Relaxed structures from a DFT study of a vacancy of P next to interstitial H in InP (F-43m)

They can include metastable forms and reference structures, such as a clean host or a free molecule. Learned potentials proposed many of the starting structures, and made any amorphous part.

A periodic cell (HIn128P127, charge +2), relaxed in DD-r2SCAN (10.3% exact exchange):
256
Lattice="-11.784 11.784 11.784 11.784 -11.784 11.784 11.784 11.784 -11.784" pbc="T T T"
In 11.793 8.84 -8.833
In 8.843 11.787 -8.834
P 7.369 7.362 -7.359
P 13.259 7.363 -7.364
P 10.311 10.308 -7.367
In 5.892 5.891 -5.886
In 11.782 5.897 -5.893
In 8.842 8.838 -5.888
In 5.892 11.786 -5.887
In 11.788 11.774 -5.895
In 8.829 14.728 -5.895
P 7.366 4.418 -4.418
P 13.254 4.425 -4.417
P 4.418 7.365 -4.419
P 10.311 7.364 -4.418
P 7.364 10.309 -4.421
P 13.257 10.305 -4.42
P 10.301 13.244 -4.432
P 4.417 13.256 -4.42
P 7.359 16.198 -4.422
In 11.783 2.957 -2.944
In 17.686 2.971 -2.937
In 2.948 5.89 -2.949
In 8.84 5.891 -2.948
In 14.728 5.898 -2.944
In 5.893 8.835 -2.949
In 11.784 8.834 -2.945
In 8.832 11.775 -2.943
In 5.887 14.726 -2.946
In 2.948 17.674 -2.949
P 7.364 1.474 -1.47
P 13.255 1.474 -1.471
P 4.419 4.416 -1.477
P 10.309 4.42 -1.47
P 16.201 4.425 -1.471
P 7.367 7.365 -1.477
P 13.252 7.363 -1.468
P 4.42 10.311 -1.478
P 10.312 10.309 -1.475
P 1.474 13.255 -1.475
P 7.367 13.257 -1.476
P 4.421 16.203 -1.475
P 1.478 19.148 -1.473
In 0.007 0.003 0.003
In 5.89 0.006 0.006
In 11.782 0.002 0.002
In 17.688 0.028 0.028
In 2.951 2.941 -0.004
In 8.838 2.945 0
In 14.728 2.957 0
In 5.899 5.885 -0.014
In 11.777 5.893 0.006
In 2.945 8.838 -0.015
In 8.843 8.832 -0.004
In 14.729 8.834 -0.001
In 5.894 11.779 -0.01
In 11.781 11.776 0.003
In 2.943 14.735 -0.009
In 8.834 14.724 0.003
In 0.01 17.673 -0.005
In 5.887 17.675 0.002
P 7.364 -1.47 1.474
P 13.255 -1.472 1.474
P -1.473 1.471 1.472
P 4.421 1.484 1.484
P 10.311 1.472 1.472
P 16.192 1.477 1.477
P 1.472 4.414 1.467
P 7.363 4.42 1.473
P 13.253 4.42 1.474
P 19.146 4.416 1.47
P 4.42 7.363 1.457
P 10.299 7.362 1.484
P 16.201 7.364 1.472
P 1.475 10.308 1.468
P 7.369 10.311 1.467
P -1.472 13.255 1.472
P 4.431 13.266 1.46
P 1.476 16.201 1.473
P -1.461 19.136 1.482
In 2.951 -0.004 2.941
In 8.838 0 2.945
In 0.004 2.941 2.942
In 11.783 2.945 2.945
In 17.677 2.949 2.949
In 2.976 5.865 2.914
In 14.731 5.891 2.944
In -0.033 8.845 2.908
In 5.919 8.808 2.914
In 11.788 8.832 2.941
In 2.938 11.816 2.908
In 8.842 11.779 2.942
In -0.003 14.734 2.94
In 5.894 14.739 2.944
In 2.946 17.68 2.942
In 11.783 -2.944 2.957
In 17.686 -2.937 2.971
In 14.728 0 2.957
In 5.9 2.956 2.956
In 8.828 5.884 2.956
In -2.945 17.673 2.955
P 7.366 -4.418 4.418
P 13.254 -4.418 4.425
P 4.419 -1.477 4.416
P 10.309 -1.47 4.42
P 16.201 -1.471 4.425
P 1.472 1.467 4.414
P 7.363 1.473 4.42
P 13.253 1.474 4.42
P 19.146 1.47 4.416
P -1.476 4.413 4.413
P 4.43 4.443 4.443
P 10.31 4.42 4.42
P 16.201 4.418 4.418
P 1.451 7.319 4.387
P 7.341 7.354 4.443
P 13.26 7.365 4.416
P -1.473 10.307 4.418
P 4.465 10.332 4.387
P 10.316 10.311 4.414
P -4.416 13.254 4.421
P 1.476 13.257 4.418
P 7.371 13.259 4.413
P -1.47 16.2 4.421
P 4.422 16.209 4.414
In 2.698 9.086 5.612
In 5.892 -5.887 5.892
In 11.782 -5.893 5.897
In 2.948 -2.949 5.89
In 8.84 -2.948 5.891
In 14.728 -2.944 5.898
In 5.899 -0.014 5.885
In 11.777 0.006 5.893
In 2.976 2.913 5.865
In 14.731 2.944 5.891
In 8.828 2.956 5.884
In -0.051 5.899 5.899
In 11.797 5.885 5.885
In 17.67 5.891 5.892
In -2.971 8.847 5.881
In 8.87 8.808 5.865
In -0.029 11.812 5.88
In 5.884 11.834 5.899
In -2.95 14.733 5.89
In 2.937 14.755 5.881
In 5.832 5.951 5.951
H 4.78 7.003 7.003
P 1.451 4.387 7.319
P 7.396 10.332 7.319
P 7.369 -7.359 7.362
P 13.259 -7.365 7.363
P 4.418 -4.42 7.365
P 10.311 -4.418 7.364
P 7.367 -1.477 7.365
P 13.252 -1.468 7.363
P 4.42 1.457 7.363
P 10.299 1.484 7.362
P 7.341 4.443 7.354
P 13.26 4.416 7.365
P -7.365 7.365 7.365
P -1.506 7.363 7.364
P 10.326 7.363 7.363
P -4.425 10.313 7.366
P 1.465 10.319 7.396
P -7.365 13.256 7.366
P -1.478 13.261 7.376
P 4.42 13.29 7.364
In 11.793 -8.833 8.84
In 8.842 -5.888 8.838
In 5.893 -2.949 8.835
In 11.784 -2.945 8.834
In 2.945 -0.015 8.838
In 8.843 -0.005 8.832
In 14.729 -0.001 8.834
In -0.033 2.907 8.845
In 5.919 2.913 8.808
In 11.788 2.941 8.832
In -2.971 5.881 8.847
In 8.87 5.865 8.808
In -5.899 8.84 8.84
In -0.05 8.827 8.827
In 11.799 8.838 8.838
In -8.834 11.783 8.839
In -2.957 11.784 8.84
In 2.957 11.834 8.827
In 8.876 11.816 8.845
In -5.891 14.728 8.836
In 2.698 5.612 9.086
In 6.171 9.086 9.086
P 10.311 -7.367 10.308
P 7.364 -4.421 10.309
P 13.257 -4.42 10.305
P 4.42 -1.479 10.311
P 10.312 -1.475 10.309
P 1.475 1.468 10.309
P 7.369 1.467 10.311
P -1.473 4.418 10.307
P 4.465 4.387 10.332
P 10.316 4.414 10.311
P 7.396 7.319 10.332
P -4.425 7.366 10.313
P 1.465 7.396 10.319
P -7.363 10.315 10.316
P -1.475 10.312 10.312
P 4.388 10.319 10.319
P 10.315 10.308 10.309
P -10.31 13.255 10.309
P 7.365 13.257 10.307
In 8.843 -8.834 11.787
In 5.892 -5.887 11.786
In 11.788 -5.895 11.774
In 8.832 -2.944 11.775
In 5.894 -0.01 11.779
In 11.781 0.003 11.776
In 2.938 2.907 11.816
In 8.842 2.941 11.78
In -0.029 5.88 11.812
In 5.884 5.899 11.834
In -8.834 8.839 11.783
In -2.957 8.84 11.784
In 2.957 8.827 11.834
In 8.876 8.845 11.816
P 10.301 -4.432 13.244
P 1.474 -1.475 13.255
P 7.367 -1.476 13.257
P -1.472 1.472 13.255
P 4.431 1.46 13.266
P -4.416 4.421 13.254
P 1.476 4.418 13.257
P 7.371 4.413 13.259
P -7.365 7.366 13.256
P -1.478 7.375 13.261
P 4.42 7.363 13.29
P -10.31 10.309 13.255
P 7.365 10.307 13.257
In 8.829 -5.895 14.728
In 5.887 -2.946 14.726
In 2.943 -0.009 14.735
In 8.834 0.003 14.724
In -0.003 2.94 14.734
In 5.894 2.944 14.739
In -2.95 5.89 14.733
In -5.891 8.836 14.728
In 2.937 5.881 14.755
P 7.359 -4.422 16.198
P 4.421 -1.475 16.204
P 1.476 1.473 16.201
P -1.47 4.421 16.2
P 4.422 4.414 16.209
In 2.948 -2.949 17.674
In 0.01 -0.005 17.673
In 5.887 0.002 17.675
In 2.946 2.942 17.68
In -2.945 2.955 17.673
P 1.478 -1.473 19.148
P -1.461 1.482 19.136

A periodic cell (HIn128P127), relaxed in DD-r2SCAN (10.3% exact exchange):
256
Lattice="-11.784 11.784 11.784 11.784 -11.784 11.784 11.784 11.784 -11.784" pbc="T T T"
In 11.779 8.846 -8.833
P 10.336 10.375 -7.39
P 7.378 7.414 -7.337
P 13.222 7.354 -7.349
In 11.73 5.896 -5.863
In 17.669 5.894 -5.88
In 14.708 8.838 -5.889
In 8.873 8.911 -5.927
In 5.896 11.808 -5.887
In 6.273 5.968 -5.51
P 13.23 4.42 -4.418
P 4.446 7.414 -4.405
P 10.283 7.414 -4.432
P 16.192 7.373 -4.417
P 7.364 10.335 -4.419
In 8.456 5.968 -3.327
In 2.999 5.896 -2.974
In 14.711 5.896 -2.956
In 11.763 8.858 -2.951
In 8.832 11.808 -2.951
In 11.723 2.987 -2.934
In 5.856 8.911 -2.91
In 5.881 14.742 -2.935
P 10.088 4.51 -1.695
P 4.562 4.375 -1.616
P 13.219 1.49 -1.489
P 16.187 4.416 -1.489
P 1.507 7.354 -1.488
P 7.351 7.414 -1.5
P 13.227 7.366 -1.493
P 10.309 10.341 -1.474
P 7.367 13.28 -1.464
P 4.393 10.375 -1.447
P 4.393 16.198 -1.448
In 3.029 2.947 -0.084
In 8.849 2.987 -0.06
In 5.92 5.896 -0.053
In 11.65 5.883 -0.133
In 0.01 0.003 -0.005
In 17.67 0.009 -0.002
In 14.7 2.954 -0.015
In 0.024 5.887 -0.021
In 17.668 5.882 -0.02
In 2.95 8.846 -0.004
In 14.708 8.829 -0.011
In 8.832 8.858 -0.02
In -0.005 11.787 0.011
In 5.889 11.821 0.018
In 2.906 14.74 0.04
In -0.022 17.671 0.025
In 5.882 17.663 0.017
In 2.937 20.602 0.008
P 10.294 1.489 1.435
P 1.533 4.408 1.412
P 7.365 4.42 1.447
P 13.171 4.439 1.388
P 16.183 7.345 1.448
P 4.434 7.354 1.439
P 10.29 7.366 1.443
P 13.26 -1.471 1.477
P 19.148 -1.454 1.478
P 4.433 1.469 1.455
P 16.186 1.488 1.458
P 19.147 4.418 1.456
P 1.47 10.309 1.476
P 7.365 10.33 1.469
P -1.488 13.253 1.492
P 4.405 13.277 1.495
P 1.411 16.192 1.534
P -1.489 19.138 1.508
P 4.405 19.133 1.49
In 2.95 0.003 2.936
In 8.841 0.005 2.928
In 14.726 0.015 2.943
In 20.624 0.037 2.928
In 5.906 2.945 2.929
In 0.039 2.956 2.907
In 11.768 2.954 2.917
In 17.664 2.955 2.932
In 2.967 5.887 2.921
In 8.827 5.896 2.928
In 14.674 5.877 2.891
In 0.007 8.818 2.938
In 5.894 8.838 2.925
In 11.772 8.829 2.925
In 8.843 11.793 2.949
In 11.805 -2.954 2.957
In 17.681 -2.926 2.967
In 2.935 11.787 2.951
In -0.084 14.731 3.03
In 5.886 14.739 2.967
In -2.975 17.68 3
In 2.92 17.671 2.968
P 7.367 -4.425 4.431
P 13.286 -4.418 4.439
P 4.409 -1.478 4.418
P 10.316 -1.469 4.409
P 16.204 -1.443 4.421
P 1.495 1.493 4.406
P 7.364 1.465 4.41
P 13.241 1.488 4.403
P 19.145 1.496 4.411
P -1.449 4.414 4.394
P 4.437 4.421 4.406
P 10.294 4.416 4.404
P 16.17 4.427 4.386
P 1.489 7.349 4.406
P 13.231 7.345 4.4
P 7.366 7.373 4.409
P -1.472 10.278 4.418
P 4.417 10.306 4.41
P 10.321 10.315 4.413
P 1.454 13.253 4.434
P 7.365 13.258 4.426
P 4.405 16.205 4.438
P -1.617 16.159 4.563
In 11.802 -5.888 5.902
In 8.844 -2.939 5.89
In 14.75 -2.926 5.898
In 0.017 0.037 5.89
In 5.889 -0.005 5.888
In 11.781 0.009 5.887
In 8.831 2.943 5.886
In -2.936 2.958 5.881
In 2.966 2.955 5.887
In 14.715 2.955 5.881
In 0.016 5.879 5.883
In 5.903 5.894 5.886
In 11.763 5.882 5.885
In 17.661 5.875 5.878
In -2.944 8.801 5.89
In 2.959 8.822 5.886
In 8.84 8.845 5.886
In 14.71 8.798 5.883
In 0.016 11.736 5.887
In 5.888 11.779 5.89
In 2.928 14.729 5.907
In -3.032 14.502 5.978
P 13.283 -7.364 7.364
P 10.321 -4.411 7.363
P 1.468 -1.454 7.366
P 7.364 -1.473 7.365
P 13.261 -1.454 7.365
P -1.465 1.496 7.368
P 4.425 1.474 7.365
P 10.303 1.474 7.365
P 16.194 1.496 7.362
P -4.42 4.42 7.365
P 1.489 4.418 7.367
P 7.364 4.416 7.365
P 13.24 4.418 7.364
P -1.462 7.34 7.366
P 16.191 7.34 7.365
P 4.43 7.359 7.368
P 10.298 7.359 7.363
P -4.42 10.269 7.365
P 1.483 10.28 7.372
P 7.364 10.311 7.365
P 13.246 10.28 7.358
P -1.444 13.175 7.409
P 4.409 13.249 7.365
H -4.419 14.835 7.365
P 7.364 16.2 7.365
In 8.844 -5.89 8.827
In 5.885 -2.939 8.841
In 11.805 -2.946 8.836
In 2.948 0.009 8.844
In 8.84 -0.005 8.842
In 14.711 0.037 8.84
In 5.897 2.943 8.844
In 0.013 2.955 8.85
In 11.763 2.955 8.843
In 2.966 5.882 8.846
In 8.826 5.894 8.844
In 14.713 5.879 8.847
In -5.895 8.801 8.841
In 0.019 8.798 8.847
In 5.889 8.845 8.844
In 11.77 8.822 8.845
In 2.927 11.789 8.842
In 8.841 11.779 8.841
In -5.807 14.502 8.752
In 5.885 14.726 8.832
In -2.932 5.875 8.853
In -2.924 11.695 8.861
P 10.324 -7.363 10.293
P 7.362 -4.425 10.299
P 4.412 -1.469 10.322
P 10.32 -1.478 10.312
P 1.488 1.489 10.327
P 7.365 1.465 10.32
P 13.234 1.493 10.324
P -1.441 4.427 10.344
P 4.435 4.416 10.327
P 10.292 4.421 10.325
P -4.419 7.34 10.323
P 1.497 7.345 10.331
P 13.24 7.349 10.325
P 7.362 7.373 10.321
P -7.367 10.278 10.312
P -1.449 10.254 10.336
P 4.408 10.315 10.317
P 10.312 10.306 10.321
P -4.376 13.175 10.341
P -10.293 13.253 10.296
P 7.364 13.258 10.304
In 8.843 -8.829 11.763
In 8.844 -2.962 11.771
In 0.002 0.015 11.787
In 5.888 0.005 11.803
In 8.823 2.945 11.801
In -2.935 2.955 11.798
In 2.961 2.954 11.813
In 0.054 5.877 11.839
In 5.902 5.896 11.803
In -2.938 8.798 11.803
In 2.956 8.829 11.806
In 8.835 8.838 11.806
In -5.898 11.736 11.801
In -0.001 11.78 11.783
P 10.324 -10.291 13.235
P 10.324 -4.435 13.241
P 7.357 -1.504 13.247
P 1.469 -1.471 13.254
P -1.457 1.489 13.273
P 4.435 1.49 13.295
P -4.418 4.418 13.274
P 1.558 4.439 13.343
P 7.364 4.42 13.284
P -1.454 7.345 13.282
P 4.439 7.366 13.287
P -10.309 10.309 13.255
P -4.412 10.28 13.267
In 8.847 -5.905 14.714
In 5.882 -2.986 14.711
In 2.946 -0.004 14.731
In 8.843 -0.048 14.714
In 0.029 2.954 14.746
In -5.899 8.822 14.744
In 5.88 2.987 14.79
In -2.939 5.882 14.751
In 3.079 5.883 14.864
P 7.364 -4.444 16.192
P 4.394 -1.53 16.179
P 7.321 1.391 16.174
P 1.51 1.489 16.22
P -1.458 4.416 16.22
P 4.641 4.51 16.425
In 5.869 -0.088 17.654
In 0.018 0.005 17.673
In -2.94 2.943 17.682
In 3.005 2.987 17.665
P 4.389 1.391 19.105
P -1.464 1.465 19.15
In 2.929 -0.048 20.627
In 0.016 2.945 20.608

A periodic cell (HIn128P127, charge +2), relaxed in r2SCAN:
256
Lattice="-11.8135 11.8135 11.8135 11.8135 -11.8135 11.8135 11.8135 11.8135 -11.8135" pbc="T T T"
In 11.822 8.863 -8.855
In 8.866 11.816 -8.856
P 7.388 7.38 -7.377
P 13.292 7.381 -7.383
P 10.337 10.334 -7.385
In 5.907 5.906 -5.901
In 11.811 5.912 -5.907
In 8.864 8.86 -5.902
In 5.907 11.815 -5.902
In 11.818 11.804 -5.909
In 8.851 14.765 -5.909
P 7.384 4.428 -4.429
P 13.287 4.436 -4.429
P 4.429 7.384 -4.43
P 10.337 7.383 -4.429
P 7.383 10.335 -4.432
P 13.29 10.331 -4.431
P 4.428 13.289 -4.431
P 10.328 13.278 -4.442
P 7.377 16.239 -4.433
In 11.813 2.964 -2.952
In 2.956 5.905 -2.956
In 8.862 5.905 -2.955
In 14.765 5.913 -2.951
In 5.908 8.857 -2.956
In 11.814 8.856 -2.953
In 8.855 11.804 -2.951
In 5.902 14.762 -2.953
In 2.956 17.718 -2.956
In 17.731 2.978 -2.944
P 7.382 1.478 -1.474
P 13.288 1.478 -1.475
P 4.43 4.427 -1.48
P 10.335 4.431 -1.474
P 16.242 4.436 -1.474
P 7.386 7.383 -1.48
P 13.285 7.381 -1.472
P 4.431 10.336 -1.482
P 10.338 10.335 -1.478
P 1.478 13.288 -1.479
P 7.385 13.29 -1.479
P 4.432 16.244 -1.479
P 1.482 19.196 -1.477
In 0.007 0.003 0.003
In 5.905 0.006 0.006
In 11.811 0.002 0.002
In 17.732 0.027 0.028
In 2.959 2.948 -0.004
In 8.861 2.952 0
In 14.765 2.964 0
In 5.913 5.899 -0.014
In 11.807 5.908 0.006
In 2.953 8.86 -0.015
In 8.865 8.854 -0.004
In 14.766 8.856 -0.001
In 5.909 11.808 -0.01
In 11.81 11.805 0.003
In 2.95 14.771 -0.009
In 8.856 14.761 0.003
In 0.009 17.718 -0.005
In 5.901 17.719 0.002
P 7.382 -1.474 1.478
P 13.288 -1.475 1.478
P -1.476 1.475 1.475
P 4.433 1.488 1.488
P 10.337 1.476 1.476
P 16.233 1.481 1.481
P 1.476 4.425 1.471
P 7.382 4.431 1.476
P 13.287 4.431 1.478
P 19.195 4.427 1.474
P 4.431 7.381 1.461
P 10.325 7.38 1.488
P 1.479 10.334 1.472
P 7.388 10.337 1.471
P -1.476 13.289 1.476
P 4.442 13.299 1.465
P 1.479 16.242 1.476
P -1.465 19.184 1.485
In 2.959 -0.004 2.948
In 0.004 2.949 2.949
In 2.983 5.879 2.921
In 5.933 8.83 2.921
In -0.031 8.868 2.916
In 11.817 8.854 2.948
In 2.945 11.844 2.916
In 8.864 11.809 2.949
In -0.004 14.771 2.947
In 2.953 17.725 2.949
In 11.813 -2.952 2.964
In 17.731 -2.945 2.978
In 8.861 0 2.952
In 14.765 0 2.964
In 5.915 2.963 2.963
In 11.813 2.952 2.952
In 17.722 2.957 2.957
In 8.85 5.898 2.963
In 14.768 5.905 2.951
In 5.909 14.775 2.952
In -2.952 17.718 2.962
P 7.384 -4.429 4.429
P 13.287 -4.429 4.436
P 4.43 -1.481 4.427
P 10.335 -1.474 4.431
P 16.242 -1.474 4.436
P 1.476 1.471 4.425
P 7.382 1.476 4.431
P 13.287 1.478 4.431
P 19.195 1.473 4.427
P -1.479 4.424 4.424
P 10.337 4.431 4.431
P 16.242 4.428 4.429
P 1.456 7.337 4.398
P 13.293 7.383 4.427
P -1.477 10.333 4.429
P 10.342 10.337 4.425
P 4.476 10.358 4.398
P -4.428 13.287 4.432
P 1.48 13.291 4.429
P 7.389 13.292 4.424
P -1.474 16.241 4.432
P 4.433 16.25 4.425
P 4.442 4.454 4.454
P 7.359 7.371 4.454
In 2.71 9.103 5.633
In 5.907 -5.901 5.906
In 11.811 -5.908 5.912
In 2.956 -2.956 5.905
In 8.862 -2.955 5.906
In 14.765 -2.952 5.913
In 5.913 -0.014 5.9
In 11.807 0.006 5.908
In 2.983 2.921 5.88
In 8.85 2.963 5.898
In 14.768 2.951 5.906
In -0.05 5.914 5.914
In 11.827 5.899 5.9
In 17.714 5.906 5.906
In 8.892 8.83 5.88
In -2.978 8.869 5.896
In -0.028 11.841 5.894
In 5.899 11.863 5.914
In -2.957 14.77 5.905
In 2.944 14.791 5.896
In 5.845 5.968 5.968
H 4.791 7.022 7.022
P 1.455 4.398 7.337
P 7.415 10.357 7.337
P 7.388 -7.377 7.38
P 13.292 -7.383 7.381
P 4.429 -4.43 7.384
P 10.337 -4.429 7.383
P 7.386 -1.481 7.383
P 13.285 -1.472 7.381
P 4.432 1.461 7.382
P 10.325 1.488 7.38
P 13.293 4.427 7.383
P 7.359 4.454 7.371
P -7.383 7.384 7.384
P -1.51 7.382 7.382
P 10.352 7.381 7.382
P -4.436 10.339 7.385
P 1.468 10.345 7.415
P -7.383 13.289 7.385
P -1.481 13.294 7.394
P 4.431 13.323 7.382
In 5.933 2.921 8.83
In 8.892 5.879 8.83
In -0.05 8.849 8.849
In 2.964 11.863 8.849
In 11.822 -8.855 8.863
In 8.864 -5.902 8.86
In 5.908 -2.956 8.857
In 11.814 -2.953 8.856
In 2.953 -0.015 8.86
In 8.865 -0.004 8.854
In 14.766 -0.001 8.856
In -0.031 2.916 8.868
In 11.817 2.948 8.854
In -2.978 5.896 8.869
In -5.913 8.862 8.862
In 11.828 8.86 8.86
In -8.856 11.812 8.861
In -2.964 11.813 8.862
In 8.897 11.844 8.868
In -5.906 14.765 8.858
In 2.71 5.632 9.103
In 6.18 9.103 9.103
P 10.337 -7.385 10.334
P 7.383 -4.432 10.335
P 13.29 -4.431 10.331
P 4.431 -1.482 10.337
P 10.338 -1.478 10.335
P 1.479 1.471 10.334
P 7.388 1.471 10.337
P -1.477 4.429 10.333
P 10.342 4.425 10.337
P -4.437 7.385 10.339
P 1.468 7.414 10.345
P -7.382 10.341 10.341
P -1.479 10.338 10.338
P 4.398 10.345 10.345
P 10.341 10.334 10.334
P -10.335 13.288 10.335
P 7.384 13.29 10.333
P 4.476 4.398 10.358
P 7.414 7.337 10.358
In 8.866 -8.856 11.817
In 5.907 -5.902 11.816
In 11.818 -5.909 11.804
In 8.855 -2.951 11.805
In 5.909 -0.01 11.808
In 11.81 0.003 11.806
In 2.945 2.916 11.845
In 8.864 2.949 11.809
In -0.028 5.894 11.841
In -8.856 8.861 11.812
In -2.964 8.862 11.814
In 8.897 8.868 11.844
In 5.899 5.914 11.863
In 2.964 8.849 11.863
P 4.428 -4.431 13.289
P 10.328 -4.443 13.278
P 1.478 -1.479 13.288
P 7.385 -1.48 13.29
P -1.476 1.475 13.289
P 4.442 1.464 13.299
P -4.428 4.432 13.287
P 1.48 4.429 13.291
P 7.389 4.424 13.292
P -7.383 7.384 13.289
P -1.481 7.394 13.294
P 4.431 7.382 13.323
P -10.335 10.335 13.288
P 7.384 10.333 13.291
In 8.851 -5.909 14.765
In 5.902 -2.954 14.763
In 2.95 -0.009 14.772
In 8.856 0.003 14.761
In -0.004 2.947 14.771
In 5.909 2.952 14.775
In -2.957 5.905 14.77
In 2.944 5.896 14.792
In -5.906 8.858 14.765
P 7.377 -4.433 16.239
P 4.432 -1.479 16.244
P 1.479 1.476 16.242
P -1.474 4.432 16.241
P 4.433 4.425 16.25
In 2.956 -2.956 17.719
In 0.009 -0.005 17.718
In 5.901 0.002 17.719
In 2.953 2.949 17.725
In -2.952 2.962 17.718
P 1.482 -1.477 19.196
P -1.465 1.485 19.184
